Relaxed point defects in ZrSi2 (Cmcm)

Each is one defect in a periodic cell, named by the atoms that it adds and removes. Nearby atoms may have rearranged, and its site needn't be the most stable one. Unless it was free, the lattice is the bulk crystal's, which may come from another functional.

Cr in place of one Zr atom (CrSi36Zr17, net moment 1.8 μB), relaxed in PBEsol:
54
Lattice="-5.5103 7.2846 -3.6562 5.5103 7.2846 -3.6562 -1.8368 -7.2846 -7.3124" pbc="T T T"
Si -3.672 3.633 -11.882
Si -0.001 3.633 -11.882
Zr -1.836 5.751 -11.879
Si -5.539 -0.758 -10.05
Si -1.837 -0.811 -10.051
Zr -3.663 1.511 -10.054
Zr -0.011 1.511 -10.054
Si -5.539 3.589 -10.054
Si -1.838 3.631 -10.056
Si 1.867 3.589 -10.055
Si -3.673 6.527 -10.079
Si 0 6.525 -10.073
Si 1.867 -0.758 -10.049
Zr -1.836 8.806 -10.035
Si -5.601 0.858 -8.291
Si 1.928 0.863 -8.292
Si 3.677 3.593 -8.258
Si -1.837 -3.685 -8.191
Zr -3.675 -1.549 -8.227
Zr 0.001 -1.548 -8.225
Si -1.838 0.764 -8.228
Si -3.672 3.636 -8.234
Si -0.005 3.639 -8.237
Zr 1.846 5.732 -8.234
Zr -1.843 5.759 -8.23
Si 0.003 8.062 -8.216
Si -1.836 10.922 -8.217
Zr -0.001 13.031 -8.225
Cr -1.835 -5.576 -6.398
Si -1.837 -0.811 -6.404
Zr -3.688 1.514 -6.417
Zr 0.013 1.519 -6.421
Si -5.512 3.634 -6.393
Si -1.84 3.633 -6.402
Si 1.842 3.637 -6.396
Si -3.688 6.531 -6.377
Si 0.004 6.473 -6.398
Si 3.684 6.528 -6.384
Zr -1.852 8.795 -6.376
Zr 1.854 8.794 -6.381
Si 0.002 10.906 -6.393
Zr -0.003 -1.549 -4.575
Si -1.836 0.778 -4.585
Si 1.833 0.777 -4.572
Si -3.675 3.632 -4.565
Si 0.001 3.648 -4.581
Zr -1.849 5.759 -4.567
Zr 1.848 5.761 -4.562
Si 0 8.049 -4.568
Si -3.77 8.148 -4.502
Si 3.768 8.143 -4.503
Zr -0.004 1.529 -2.764
Si -1.841 3.631 -2.745
Si 1.837 3.629 -2.741

Cr in place of one Si atom (CrSi35Zr18, net moment 3.9 μB), relaxed in PBEsol:
54
Lattice="-5.5103 7.2846 -3.6562 5.5103 7.2846 -3.6562 -1.8368 -7.2846 -7.3124" pbc="T T T"
Si -3.679 3.638 -11.899
Si 0.001 3.643 -11.887
Zr -1.844 5.755 -11.886
Si 1.837 -0.786 -10.054
Zr -3.683 1.508 -10.075
Zr 0.005 1.519 -10.071
Si -1.84 3.626 -10.074
Si -3.689 6.524 -10.072
Si 0.012 6.518 -10.073
Si -5.528 -0.79 -10.038
Si -1.82 -0.74 -10.018
Si -5.498 3.642 -10.044
Si 1.827 3.643 -10.035
Zr -1.838 8.803 -10.046
Zr -1.837 5.78 -8.306
Si -1.832 -3.641 -8.215
Zr -3.666 -1.52 -8.223
Zr -0.001 -1.518 -8.226
Si -5.521 0.804 -8.238
Si 1.846 0.804 -8.24
Si -1.836 0.92 -8.202
Si -3.657 3.642 -8.208
Si -0.015 3.648 -8.206
Si 3.674 3.65 -8.228
Zr 1.855 5.773 -8.236
Si -0.01 8.021 -8.193
Zr -0.018 13.05 -8.225
Zr -1.834 -5.763 -6.407
Si -1.834 -0.723 -6.403
Zr -3.733 1.505 -6.392
Zr 0.06 1.508 -6.393
Si -5.514 3.648 -6.4
Cr -1.837 3.679 -6.392
Si 1.841 3.651 -6.396
Si -3.621 6.355 -6.398
Si -0.05 6.354 -6.399
Si 3.672 6.539 -6.417
Zr -1.839 8.791 -6.394
Zr 1.832 8.803 -6.388
Si 0.012 10.917 -6.419
Zr -0.018 -1.514 -4.58
Si -1.835 0.897 -4.595
Si -3.66 3.642 -4.584
Si -0.011 3.643 -4.582
Si 3.672 3.643 -4.564
Zr 1.85 5.77 -4.563
Si -3.675 8.019 -4.592
Si 0.001 8.024 -4.594
Si 3.674 8.073 -4.569
Si 1.845 0.738 -4.536
Zr -1.83 5.786 -4.488
Si 1.823 3.638 -2.754
Zr 0.007 1.518 -2.73
Si -1.834 3.626 -2.723
